Relaxed structures: amorphous SiO2/HfO2 with an oxide layer of 75% W and 25% Ga

Each slab has the added oxide between SiO2 below and HfO2 above. Learned potentials melted, quenched and relaxed it. DFT then relaxed only its middle, for up to 12 steps.

A slab (Ga2Hf24O117Si24W6), relaxed in r2SCAN:
173
Lattice="10.5 0 0 0 10.5 0 0 0 30" pbc="T T F"
O 7.487 4.775 5.097
O 4.785 4.361 5.206
O 6.222 2.207 5.369
O 9.976 4.324 5.53
O 2.153 3.563 5.566
O 9.567 6.902 5.562
Si 6.265 3.812 5.655
O 1.538 8.068 5.782
O 0.274 1.742 5.856
Si 8.825 5.439 5.859
O 6.051 10.086 5.929
O 8.296 1.01 6.022
O 9.984 9.557 5.951
Si 0.625 3.317 6.1
Si 3.409 4.463 6.089
O 2.889 5.972 6.111
O 4.306 8.141 6.186
Si 10.488 8.053 6.3
Si 9.77 0.587 6.443
Si 6.728 1.001 6.353
Si 2.859 7.511 6.55
Si 5.507 8.925 6.932
O 6.395 3.799 7.275
O 8.242 5.737 7.346
O 6.797 7.999 7.37
O 3.838 4.085 7.623
O 0.604 3.731 7.654
O 6.477 1.127 7.981
O 0.049 7.833 7.952
O 9.853 0.628 8.05
O 2.609 7.785 8.134
Si 7.15 6.618 8.163
Si 5.287 4.387 8.285
O 4.895 9.647 8.25
O 5.663 5.964 8.351
Si 1.276 8.26 8.958
Si 5.622 0.3 9.113
Si 0.072 3.519 9.159
O 1.153 9.856 9.348
O 8.953 3.765 9.409
Si 0.062 0.563 9.492
O 7.9 6.961 9.532
O 5.974 3.702 9.633
O 0.626 2.071 9.673
O 4.472 1.231 9.805
O 1.035 4.557 9.927
O 6.503 10.026 10.239
Si 7.516 3.697 10.284
O 1.296 7.508 10.375
O 9.591 0.403 10.777
O 7.689 2.285 11.057
Si 7.997 6.578 11.096
Si 3.82 1.666 11.221
O 2.853 2.958 11.157
Si 1.94 4.301 11.238
O 7.396 5.053 11.206
O 2.854 5.642 11.41
O 9.502 6.387 11.631
Si 2.108 7.072 11.704
Si 6.754 9.43 11.749
O 7.278 7.88 11.795
O 3.173 0.357 11.939
Si 8.653 1.216 11.865
O 3.162 8.211 12.086
O 5.091 2.095 12.175
O 0.807 4.33 12.411
O 7.74 0 12.465
O 5.362 9.501 12.57
Si 3.776 9.548 12.703
Si 10.42 5.69 12.791
O 1.086 6.838 12.955
O 9.41 1.99 13.055
O 7.18 3.468 13.559
W 5.536 2.941 13.732
O 4.621 4.419 13.986
O 9.491 5.188 13.979
O 2.981 2.263 14.172
Ga 9.165 3.404 14.196
O 3.365 9.611 14.303
O 4.703 6.839 15.054
O 5.636 1.888 15.18
O 0.293 3.182 15.388
W 2.063 2.798 15.545
O 2.606 4.562 15.511
O 6.59 8.954 15.634
O 1.399 0.655 15.652
W 4.306 5.404 15.876
W 2.454 9.775 15.892
O 8.332 3.467 15.952
O 1.561 8.307 16.314
O 5.692 4.373 16.435
O 9.204 8.639 16.817
Hf 6.735 2.513 16.857
O 2.912 2.36 17.088
W 7.439 8.891 17.109
O 7.148 0.495 17.243
O 10.419 5.778 17.297
O 3.481 10.239 17.254
O 3.621 6.075 17.403
Hf 9.534 4 17.461
O 6.983 7.169 17.627
O 0.036 2.126 17.77
Hf 0.203 7.61 17.922
O 0.684 9.879 18.305
O 8.08 2.685 18.419
O 5.481 2.348 18.482
Hf 3.71 1.357 18.763
O 8.506 5.004 19.037
O 7.046 9.244 19.025
W 0.126 0.895 19.059
O 1.929 4.44 19.11
O 5.264 4.949 19.249
Hf 6.959 0.895 19.341
Hf 3.295 5.961 19.407
O 9.461 7.691 19.425
O 5.047 0.101 19.475
O 8.935 0.265 19.497
Hf 6.817 6.271 19.462
O 1.827 7.506 19.544
O 1.83 1.334 19.684
O 4.811 7.361 19.7
O 10.256 2.315 20.444
O 3.692 2.476 20.486
Hf 1.643 3.378 20.691
Hf 5.339 3.577 20.689
Hf 8.713 3.718 20.651
Hf 5.355 8.965 20.668
Hf 8.64 8.957 20.655
O 7.003 2.394 20.769
O 7.099 7.601 20.93
Ga 1.766 8.852 20.863
O 3.415 9.62 21.144
O 0.162 9.808 21.055
O 10.497 4.671 21.206
O 3.464 4.935 21.192
O 7.024 4.915 21.179
O 7.006 10.23 21.222
O 1.758 3.619 22.814
O 5.26 3.616 22.812
O 8.755 3.618 22.811
O 1.762 8.869 22.818
O 5.256 8.868 22.812
O 8.757 8.867 22.815
O 1.758 0.897 23.01
O 5.256 0.896 23.011
O 8.757 0.894 23.009
O 1.758 6.147 23.009
O 5.258 6.145 23.006
O 8.758 6.146 23.009
Hf 0.007 5.034 23.296
Hf 3.508 5.033 23.295
Hf 7.007 5.033 23.295
Hf 0.007 10.284 23.299
Hf 3.506 10.282 23.3
Hf 7.005 10.283 23.297
Hf 1.757 2.37 24.399
Hf 5.257 2.37 24.399
Hf 8.756 2.371 24.396
Hf 1.759 7.618 24.401
Hf 5.258 7.619 24.397
Hf 8.758 7.619 24.4
O 0.007 1.225 24.823
O 3.505 1.223 24.826
O 7.008 1.224 24.821
O 0.004 3.666 24.77
O 3.508 3.665 24.771
O 7.007 3.667 24.773
O 0.009 6.474 24.823
O 3.509 6.472 24.822
O 7.008 6.474 24.821
O 0.006 8.915 24.774
O 3.511 8.914 24.777
O 7.005 8.916 24.771

A slab (Ga2Hf24O117Si24W6), relaxed in r2SCAN:
173
Lattice="10.5 0 0 0 10.5 0 0 0 30" pbc="T T F"
O 8.751 1.072 5.085
O 0.899 1.515 5.202
O 9.747 3.645 5.292
O 7.981 8.925 5.362
O 6.188 0.344 5.563
O 3.649 1.097 5.617
O 9.071 6.394 5.569
Si 9.928 2.061 5.673
Si 7.746 10.481 5.802
O 7.373 4.471 5.941
Si 8.949 4.845 6.074
Si 2.13 1.106 6.2
Si 8.864 7.868 6.244
O 10.311 8.581 6.323
Si 5.07 1.144 6.415
O 5.533 2.681 6.581
O 1.906 10.106 6.777
Si 6.373 3.944 7.092
O 9.815 1.931 7.301
O 2.064 2.247 7.333
O 8.029 0.079 7.408
O 5.334 5.141 7.433
Si 0.784 9.171 7.46
O 9.45 4.824 7.631
O 8.181 7.773 7.729
O 4.922 0.519 7.915
O 1.421 7.861 8.146
Si 9.256 0.728 8.24
O 7.304 3.575 8.385
O 10.433 10.126 8.472
O 3.167 4.187 8.582
Si 4.35 5.271 8.701
Si 2.384 2.801 8.797
O 3.718 6.763 8.781
Si 8.543 4.482 8.925
Si 7.851 7.442 9.275
Si 2.324 7.364 9.394
Si 4.657 0.876 9.479
O 3.245 1.669 9.584
O 8.203 5.903 9.571
O 6.276 7.49 9.622
O 8.768 1.074 9.714
O 1.114 3.16 9.665
O 9.186 3.68 10.124
O 5.168 5.134 10.09
O 5.739 1.832 10.237
O 4.681 9.955 10.236
O 1.68 6.197 10.316
O 8.539 8.361 10.408
O 2.497 8.663 10.377
Si 5.655 6.526 10.773
Si 0.08 3.385 10.857
Si 3.89 8.893 11.164
Si 9.057 1.155 11.311
O 4.437 7.381 11.37
O 10.395 1.991 11.636
Si 6.225 2.139 11.76
O 7.798 1.922 11.941
O 0.396 4.589 11.853
Si 1.434 5.816 11.88
Si 8.307 8.883 11.946
O 6.623 6.125 12.002
O 9.212 10.226 12.006
O 6.729 9.293 12.195
O 5.904 3.622 12.29
O 2.772 5.137 12.602
O 4.06 9.474 12.674
O 5.489 1.117 12.776
O 1.065 7.065 12.757
Si 5.55 10.032 13.033
Si 6.505 4.911 13.069
O 8.817 7.912 13.099
O 7.835 4.682 13.891
Ga 10.432 7.834 13.905
O 5.263 5.308 14.113
W 3.486 4.882 14.283
O 0.821 9.374 14.352
O 0.507 1.633 14.564
O 5.847 9.793 14.617
O 3.398 3.237 14.752
O 0.294 4.556 14.825
Hf 9.026 5.164 15.414
W 1.11 0.223 15.483
O 10.06 6.999 15.511
O 2.896 5.862 15.609
Ga 0.341 3.054 15.812
O 2.845 0.322 15.904
O 7.337 6.692 15.867
W 6.159 10.269 16.366
O 9.083 3.346 16.469
O 7.844 0.236 16.613
O 0.045 0.087 16.881
O 5.199 1.188 16.867
O 1.523 2.342 16.955
O 4.775 6.381 17.142
O 1.211 8.311 17.128
O 5.87 8.883 17.338
O 3.633 3.963 17.448
W 6.546 6.215 17.374
Hf 3.314 1.839 17.48
O 6.721 4.445 17.483
O 9.122 5.733 17.492
W 10.217 7.28 17.49
O 1.369 5.576 17.673
O 9.067 8.582 17.681
W 3.107 5.612 17.874
Hf 9.042 0.189 18.427
Hf 8.35 3.382 18.43
O 2.937 0.156 18.641
O 3.091 7.447 18.747
O 9.886 2.131 18.78
O 7.409 1.667 18.98
O 6.959 6.822 19.011
Hf 1.681 9.162 18.964
O 0.218 7.217 19.297
O 3.796 2.329 19.43
O 0.287 10.429 19.615
O 3.473 5.214 19.718
O 8.63 4.633 19.946
O 8.154 9.801 19.899
O 5.419 9.986 20.436
O 0.679 3.875 20.535
Hf 3.737 0.432 20.645
Hf 0.204 1.922 20.633
O 5.878 4.281 20.641
Hf 3.566 7.241 20.689
O 2.728 9.105 20.712
Hf 7.051 0.602 20.773
Hf 0.056 5.702 20.82
Hf 7.145 5.825 20.834
Hf 4.146 3.567 20.919
O 5.43 6.926 21.346
O 2.105 1.649 21.361
O 8.871 1.682 21.374
O 5.237 1.83 21.408
O 1.821 6.631 21.384
O 8.891 6.711 21.412
O 0.157 0.303 22.987
O 3.658 0.298 22.985
O 7.162 0.296 22.986
O 3.656 5.546 22.99
O 7.157 5.547 22.988
O 0.164 5.553 22.992
O 0.159 2.831 23.178
O 3.659 2.824 23.182
O 7.161 2.823 23.181
O 0.161 8.079 23.181
O 3.659 8.073 23.184
O 7.161 8.073 23.182
Hf 1.907 1.712 23.468
Hf 5.409 1.71 23.469
Hf 8.911 1.711 23.471
Hf 1.909 6.96 23.476
Hf 5.409 6.96 23.473
Hf 8.911 6.962 23.472
Hf 0.16 4.297 24.573
Hf 3.659 4.295 24.573
Hf 7.16 4.295 24.571
Hf 0.16 9.549 24.571
Hf 3.66 9.546 24.57
Hf 7.161 9.546 24.571
O 1.908 0.341 24.94
O 5.409 0.339 24.942
O 8.908 0.339 24.946
O 5.408 5.588 24.945
O 8.907 5.589 24.943
O 1.907 3.147 24.997
O 5.41 3.147 24.996
O 8.911 3.147 24.999
O 1.91 5.59 24.952
O 1.91 8.4 25
O 5.41 8.398 24.996
O 8.911 8.398 24.999

A slab (Ga2Hf24O117Si24W6), relaxed in r2SCAN:
173
Lattice="10.5 0 0 0 10.5 0 0 0 31" pbc="T T F"
O 8.5 3.417 5.273
O 6.526 1.433 5.791
Si 7.221 2.867 6.193
O 3.839 0.305 6.361
O 5.876 3.805 6.405
Si 9.366 3.855 6.662
Si 5.399 0.698 6.758
O 9.153 5.465 6.815
O 0.466 3.497 6.883
O 6.089 9.77 7.025
O 1.533 9.385 7.212
Si 2.679 0.043 7.509
O 8.234 2.994 7.545
O 3.312 3.668 7.506
O 7.688 7.738 7.603
O 1.906 1.447 7.741
Si 4.943 3.433 7.716
Si 1.785 3.06 7.808
O 5.182 1.82 7.948
Si 8.811 6.591 7.936
O 10.291 7.312 8.128
Si 6.584 8.789 8.193
Si 1.046 8.331 8.391
O 2.461 7.602 8.834
O 5.242 8.067 8.815
O 5.672 4.279 8.896
O 3.459 9.999 8.855
O 8.081 5.749 9.133
O 7.314 9.8 9.242
O 1.367 3.552 9.304
Si 3.756 8.474 9.387
O 0.505 9.265 9.605
Si 6.749 5.047 9.82
O 5.86 6.115 10.627
Si 1.995 3.716 10.811
O 7.349 3.976 10.896
O 3.936 8.12 10.946
Si 7.386 9.579 10.895
O 0.329 7.356 11.146
Si 10.476 8.921 11.067
O 3.618 3.974 11.159
O 8.899 9.177 11.217
O 1.153 4.878 11.529
Si 5.264 7.322 11.499
O 6.457 8.41 11.519
O 6.918 0.394 11.722
O 2.093 2.3 11.673
O 9.188 5.524 11.962
Si 0.212 6.066 12.092
O 0.714 9.885 12.133
Si 8.19 4.315 12.219
O 4.787 1.687 12.308
Si 3.568 2.754 12.313
O 9.01 3.012 12.752
O 4.774 6.689 12.894
Si 6.027 0.893 12.983
O 7.138 4.82 13.388
O 0.519 6.611 13.545
Si 0.329 0.007 13.562
O 9.222 0.391 13.56
Si 8.637 1.867 13.832
O 3.499 3.25 13.849
O 0.955 1.508 13.879
O 7.026 1.824 13.911
O 5.55 10.242 14.02
Si 4.231 6.663 14.409
O 0.848 9.535 14.717
O 2.788 6 14.804
O 1.092 4.074 14.95
O 4.189 8.181 14.886
W 7.331 5.636 15.047
O 7.017 7.311 14.996
Si 0.63 2.545 15.07
O 5.093 5.473 15.189
O 9.089 5.563 15.159
Ga 0.531 5.922 15.171
Si 4.616 9.691 15.222
O 9.437 2.373 15.263
O 3.353 0.173 15.411
Hf 3.309 4.205 15.533
O 1.504 1.99 16.334
Hf 1.679 10.284 16.363
O 9.901 0.036 16.529
O 7.123 4.469 16.522
O 4.643 2.888 16.703
O 5.237 9.534 16.753
O 0.686 6.485 16.861
O 7.256 1.983 16.962
W 8.923 1.274 17.31
O 2.709 8.779 17.279
O 2.319 4.368 17.411
W 6.051 3.462 17.632
O 10.06 2.347 18.078
O 5.221 4.997 18.116
O 7.877 6.855 18.072
W 4.235 9.05 18.289
O 1.755 0.551 18.375
Hf 1.75 2.704 18.457
Hf 1.256 5.802 18.577
O 8.357 0.27 18.689
O 4.985 7.607 18.861
O 8.422 4.334 18.997
O 4.889 0.007 19.191
O 6.198 2.949 19.407
O 0.605 4.106 19.477
W 8.315 6.001 19.481
O 3.435 3.438 19.698
O 2.86 6.261 19.721
O 10.152 6.562 19.677
O 2.852 8.951 19.852
Hf 4.547 5.221 20.021
O 10.107 9.2 20.023
O 7.147 8.918 20.195
O 6.57 5.825 20.325
Hf 1.344 10.468 20.301
O 1.456 2.023 20.387
W 8.465 10.197 20.519
Ga 4.754 0.077 21.003
O 9.912 1.023 20.96
O 7.399 1.028 21.091
O 3.004 0.584 21.307
Hf 10.373 3.062 21.265
Hf 3.198 2.594 21.541
Hf 6.636 2.893 21.455
O 8.427 6.783 21.459
Hf 2.93 7.683 21.485
O 4.655 6.638 21.586
Hf 6.481 7.553 21.581
Hf 10.252 7.723 21.554
O 5.099 1.647 21.813
O 4.914 4.058 21.836
O 1.337 6.617 21.816
O 8.499 3.706 21.891
O 5.032 9.095 21.996
O 1.359 9.169 21.998
O 1.522 3.777 22.104
O 8.679 9.283 22.122
O 3.218 2.726 23.673
O 6.714 2.73 23.675
O 10.22 2.734 23.671
O 3.219 7.978 23.664
O 6.719 7.982 23.668
O 10.219 7.983 23.672
O 3.22 0.005 23.866
O 6.721 0.009 23.861
O 10.22 0.01 23.858
O 3.219 5.252 23.86
O 6.72 5.256 23.863
O 10.218 5.261 23.869
Hf 1.466 4.141 24.155
Hf 4.969 4.137 24.154
Hf 8.47 4.144 24.156
Hf 1.469 9.392 24.15
Hf 4.971 9.391 24.15
Hf 8.47 9.393 24.151
Hf 3.22 6.725 25.248
Hf 3.22 1.475 25.257
Hf 6.72 1.475 25.256
Hf 10.221 1.477 25.253
Hf 6.72 6.728 25.251
Hf 10.22 6.731 25.257
O 1.466 2.769 25.629
O 4.965 2.77 25.633
O 8.471 2.769 25.626
O 1.472 8.021 25.623
O 4.969 8.02 25.622
O 8.469 8.022 25.624
O 1.468 0.327 25.679
O 4.972 0.328 25.678
O 8.471 0.327 25.679
O 1.471 5.58 25.68
O 4.969 5.579 25.674
O 8.467 5.58 25.685

A slab (Ga2Hf24O117Si24W6), relaxed in r2SCAN:
173
Lattice="10.5 0 0 0 10.5 0 0 0 30" pbc="T T F"
O 8.848 3.365 5.248
O 1.021 2.878 5.268
O 9.662 0.844 5.399
O 3.728 3.622 5.434
O 8.934 8.699 5.395
O 1.872 5.429 5.455
O 8.555 5.945 5.477
O 5.6 1.878 5.736
O 6.349 4.383 5.73
Si 10.038 2.383 5.788
Si 2.183 3.877 5.863
Si 7.954 4.515 5.994
O 3.03 7.819 6.082
Si 8.817 10.15 6.13
Si 5.149 3.364 6.182
Si 9.135 7.288 6.197
O 7.244 10.468 6.247
O 4.617 9.996 6.25
Si 1.817 6.752 6.41
O 0.26 7.228 6.375
Si 5.798 0.552 6.627
Si 4.233 8.568 6.917
O 5.679 7.827 7.112
O 10.024 2.492 7.416
O 2.139 3.711 7.484
O 8.171 4.303 7.609
O 8.223 7.359 7.556
O 9.385 9.998 7.631
O 4.959 3.397 7.809
O 2.187 6.271 7.921
O 5.723 0.973 8.209
Si 6.803 7.678 8.281
Si 9.48 3.697 8.358
O 3.749 8.803 8.431
O 1.15 9.013 8.429
O 0.044 4.913 8.46
Si 1.66 4.864 8.517
Si 4.514 1.923 8.783
O 3.154 0.764 8.898
Si 10.202 9.527 8.913
O 6.878 9.081 9.104
Si 2.586 9.652 9.089
O 6.503 6.557 9.463
O 0.011 0.37 9.829
O 9.18 3.35 9.899
O 2.406 4.653 9.896
O 9.28 8.667 9.922
O 4.585 2.45 10.313
Si 7.802 9.193 10.446
O 2.544 8.788 10.487
Si 6.276 6.875 11.059
O 7.649 0.115 11.175
O 4.755 7.369 11.231
Si 0.23 0.63 11.416
Si 9.799 3.589 11.38
Si 2.075 4.865 11.462
O 7.309 8.043 11.489
O 1.827 0.462 11.581
O 0.469 4.694 11.576
Si 3.253 7.818 11.565
O 10.366 2.159 11.818
Si 4.16 2.609 11.883
O 2.468 6.408 11.868
O 2.834 3.558 12.08
O 6.562 5.687 12.144
O 8.64 4.124 12.351
O 9.994 10.181 12.479
O 4.007 1.108 12.58
Si 2.841 10.471 12.716
O 5.267 3.328 12.786
O 3.301 8.914 12.802
Ga 8.327 0.259 12.869
Si 7.634 5.043 13.168
O 8.456 1.788 13.907
O 8.432 6.292 13.939
O 7.194 9.855 14.069
O 2.085 0.214 14.163
O 1.906 4.916 14.221
O 7.074 4.155 14.438
Ga 5.234 3.774 14.531
O 9.92 8.577 14.928
O 1.372 2.454 15.229
O 4.36 0.07 15.276
W 2.812 1.307 15.449
O 6.429 1.616 15.406
O 4.011 2.664 15.402
O 9.7 3.73 15.401
O 4.816 5.398 15.436
W 9.276 7.078 15.391
W 6.141 10.319 15.45
O 5.529 8.248 15.478
W 8.25 2.562 15.557
W 1.041 4.316 15.56
O 0.173 6.051 15.949
W 4.841 6.915 16.425
O 8.816 1.244 16.563
O 8.25 7.381 16.798
O 3.208 7.378 16.936
O 2.451 0.66 17.025
O 7.473 3.544 16.985
O 2.118 4.29 16.962
O 6.872 10.077 17.047
O 5.943 6.817 17.831
Hf 8.075 0.469 18.647
O 9.154 9.188 18.661
O 9.187 2.275 18.791
O 3.801 2.355 18.805
O 1.122 5.827 18.766
O 3.845 9.236 18.848
O 1.351 9.262 18.781
O 1.346 2.217 18.869
O 3.667 5.691 18.866
O 8.632 5.71 18.922
Hf 7.838 3.777 18.968
Hf 2.39 7.494 19.033
Hf 7.763 7.658 18.951
Hf 2.532 0.482 19.121
Hf 2.35 4.03 19.068
O 6.705 1.835 19.328
O 6.799 9.563 19.519
O 6.138 4.215 19.964
Hf 5.041 2.396 20.279
Hf 10.256 5.774 20.278
O 6.234 7.294 20.333
Hf 5.083 9.1 20.344
Hf 10.423 9.253 20.293
Hf 10.451 2.218 20.352
Hf 4.944 5.766 20.355
O 1.141 0.46 20.641
O 9.036 0.474 20.648
O 0.961 4.061 20.555
O 0.978 7.495 20.575
O 4.044 0.521 20.718
O 8.948 7.562 20.704
O 8.95 3.929 20.777
O 3.701 3.999 20.822
O 3.672 7.493 20.771
O 10.129 2.248 22.429
O 4.882 2.251 22.448
O 4.88 5.75 22.448
O 10.13 5.743 22.433
O 4.883 9.245 22.447
O 10.13 9.249 22.431
O 2.354 2.247 22.636
O 7.601 2.244 22.632
O 2.356 5.744 22.638
O 7.601 5.746 22.626
O 2.357 9.249 22.637
O 7.602 9.244 22.623
Hf 3.471 0.498 22.93
Hf 8.719 0.495 22.91
Hf 3.472 3.995 22.934
Hf 8.719 3.996 22.911
Hf 3.473 7.497 22.931
Hf 8.72 7.495 22.911
Hf 0.878 2.245 24.019
Hf 6.137 2.244 24.03
Hf 0.882 5.742 24.021
Hf 6.138 5.745 24.027
Hf 0.881 9.246 24.018
Hf 6.139 9.242 24.026
O 4.842 0.498 24.402
O 7.285 0.489 24.444
O 10.086 0.501 24.384
O 4.843 3.999 24.407
O 7.286 3.996 24.444
O 10.087 3.995 24.386
O 2.028 7.495 24.448
O 4.842 7.497 24.407
O 7.286 7.495 24.442
O 10.088 7.496 24.385
O 2.027 0.496 24.451
O 2.029 3.993 24.455

A slab (Ga2Hf24O117Si24W6), relaxed in r2SCAN:
173
Lattice="10.5 0 0 0 10.5 0 0 0 30" pbc="T T F"
O 0.058 4.29 5.016
O 0.013 8.662 5.008
O 9.067 2.102 5.125
O 8.322 10.027 5.087
O 1.52 6.485 5.259
O 8.272 7.332 5.282
O 2.578 8.879 5.348
O 6.614 1.457 5.406
O 2.605 4.09 5.381
O 8.034 4.657 5.478
Si 9.26 3.594 5.685
Si 1.286 8.006 5.736
Si 9.034 8.709 5.657
Si 8.101 0.973 5.761
Si 1.323 4.971 5.756
O 4.821 10.1 5.771
O 4.25 2.17 5.865
O 4.728 7.453 5.902
O 4.949 4.838 6.204
Si 3.943 8.838 6.198
Si 5.319 1.043 6.261
Si 3.852 3.66 6.293
Si 8.076 6.075 6.285
Si 5.199 6.271 6.908
O 6.773 6.34 7.169
O 9.481 3.463 7.302
O 1.049 8.034 7.349
O 9.126 8.83 7.282
O 8.233 0.871 7.383
O 1.112 4.947 7.384
O 9.29 6.03 7.367
O 3.565 8.89 7.777
O 5.707 0.946 7.851
O 3.523 3.583 7.853
Si 10.117 4.784 8.006
Si 10.39 8.672 8.285
O 4.507 6.543 8.355
Si 7.152 0.854 8.602
O 1.491 1.993 8.63
O 0.177 10.197 8.642
Si 3.869 7.892 8.996
Si 2.764 2.947 9.105
Si 0.753 0.862 9.537
O 7.529 2.134 9.548
O 10.113 4.683 9.592
O 10.094 7.744 9.552
O 7.327 10.078 9.624
O 2.548 7.6 9.876
O 3.71 1.971 9.993
O 4.888 8.666 9.986
O 2.435 4.128 10.175
O 1.901 0.123 10.434
O 10.057 1.567 10.364
Si 8.567 2.051 10.805
Si 3.041 1.044 11.144
Si 9.807 4.685 11.187
Si 9.901 7.715 11.157
Si 7.613 9.878 11.239
O 8.696 3.529 11.472
Si 2.352 7.565 11.491
O 8.833 8.86 11.538
Si 4.782 9.203 11.509
O 9.404 6.216 11.571
O 4.277 0.222 11.74
Si 2.211 4.5 11.73
O 7.988 0.877 11.795
O 0.843 8.057 11.844
O 0.634 4.264 12.027
O 2.5 6.055 11.965
O 6.321 9.253 12.011
O 2.176 1.869 12.21
O 3.593 8.338 12.215
O 5.95 5.074 12.559
O 3.315 3.944 12.845
W 4.842 4.554 13.739
Ga 1.816 1.733 13.944
O 0.906 0.133 14.315
O 4.451 5.937 14.643
O 7.477 8.089 14.638
O 0.962 3.143 14.701
O 3.478 1.479 14.766
O 5.795 3.356 14.919
O 8.723 3.557 14.956
O 5.991 10.431 15.568
O 3.271 9.379 15.784
O 8.924 10.318 15.79
W 4.189 0.302 15.933
W 0.231 10.098 15.903
W 7.323 3.294 15.989
W 7.31 9.05 16.014
W 0.145 4.088 16.059
O 9.84 5.753 16.111
O 0.479 8.403 16.287
O 7.42 1.798 16.95
O 1.569 4.637 16.994
O 6.111 8.198 17.028
O 1.046 0.643 17.069
O 7.271 4.609 17.124
O 9.936 3.026 17.195
O 8.543 8.352 17.34
O 3.811 0.939 17.544
Ga 9.877 7.003 17.477
O 3.679 3.88 18.534
O 8.638 6.218 18.849
O 0.674 6.797 18.822
Hf 7.086 8.015 18.948
O 6.571 10.08 18.924
Hf 2.196 0.722 19.045
O 6.137 2.967 18.963
Hf 1.976 4.793 18.999
Hf 7.464 1.425 19.11
O 6.028 6.287 19.068
O 3.234 6.474 19.139
O 0.933 9.597 19.072
O 1.439 2.62 19.182
Hf 7.297 4.684 19.387
O 8.611 3.153 19.478
O 3.493 9.568 19.495
O 9.321 0.814 19.646
Hf 2.158 8.067 19.721
Hf 4.488 3.207 20.088
O 8.758 8.383 20.125
O 0.277 4.654 20.24
O 3.777 1.394 20.328
Hf 10.322 2.627 20.442
Hf 4.694 6.401 20.634
O 5.716 8.218 20.55
Hf 9.77 6.487 20.686
Hf 10.103 9.797 20.69
Hf 5.14 10.16 20.676
O 5.783 4.58 20.945
O 1.155 0.756 21.021
O 6.576 1.171 20.968
O 3.094 4.625 21.022
O 8.185 5.189 21.226
O 0.707 8.115 21.209
O 3.179 7.577 21.472
O 9.024 2.265 22.106
O 0.995 2.871 22.302
O 3.947 10.405 22.341
O 0.649 6.008 22.439
O 8.95 7.159 22.503
O 5.533 6.373 22.619
O 9.122 9.99 22.559
O 6.437 9.748 22.7
Hf 2.326 1.197 22.9
Hf 2.041 4.542 22.865
Hf 7.025 4.855 22.886
Hf 7.467 1.093 22.968
O 6.33 2.933 23.041
Hf 1.933 7.804 23.122
O 1.475 9.773 23.236
O 3.353 3.093 23.392
Hf 7.604 8.277 23.648
Hf 10.024 2.778 23.81
O 8.658 4.273 23.932
O 2.969 5.999 23.871
Hf 9.813 6.086 24.028
Hf 4.812 9.913 24.103
O 7.535 6.349 24.334
O 3.516 8.327 24.329
Hf 10.197 10.057 24.269
O 0.845 1.329 24.421
Hf 4.823 6.586 24.434
O 8.847 1.235 24.476
Hf 4.939 2.683 24.473
O 0.621 4.466 24.453
O 0.396 7.746 24.514
O 3.618 0.975 24.633
O 6.131 0.994 24.594
O 5.27 4.634 24.948
O 5.901 8.299 24.867
O 8.663 9.035 25.041
